Relaxed structures from a DFT study of the gas-phase protolysis MoCp(CO)2(NO) + HI → MoI(CO)2(NO) + CpH

They can include metastable forms and fragments. Learned potentials proposed many of the starting structures.

A free molecule (2 C, 1 I, 1 Mo, 1 N and 3 O atoms, singlet), relaxed in ωB97X-D3(BJ):
8
pbc="F F F"
Mo 0.463 0.236 0.586
C 0.912 -0.196 -1.285
O 1.171 -0.436 -2.371
C -0.876 -1.21 0.537
O -1.661 -2.04 0.513
I 2.342 0.178 2.401
N -0.779 1.349 -0.016
O -1.573 2.119 -0.366

The products' complex (7 C, 6 H, 1 I, 1 Mo, 1 N and 3 O atoms, singlet), relaxed in ωB97X-D3(BJ):
19
pbc="F F F"
Mo 0.971 -0.001 -0.086
C -1.607 1.157 -0.119
H -1.856 2.193 -0.36
C -1.657 0.565 1.27
H -2.717 0.367 1.53
C -0.916 -0.742 1.041
H -0.78 -1.485 1.829
C -1.005 -1.071 -0.326
H -0.992 -2.066 -0.77
C -1.385 0.168 -1.033
H -1.441 0.273 -2.119
C 2.497 1.305 -0.703
O 3.345 1.969 -1.053
C 1.153 -0.907 -1.87
O 1.327 -1.453 -2.859
N 2.108 -1.197 0.538
O 2.793 -2.023 0.976
I 1.399 1.744 2.061
H -1.237 1.206 2.054
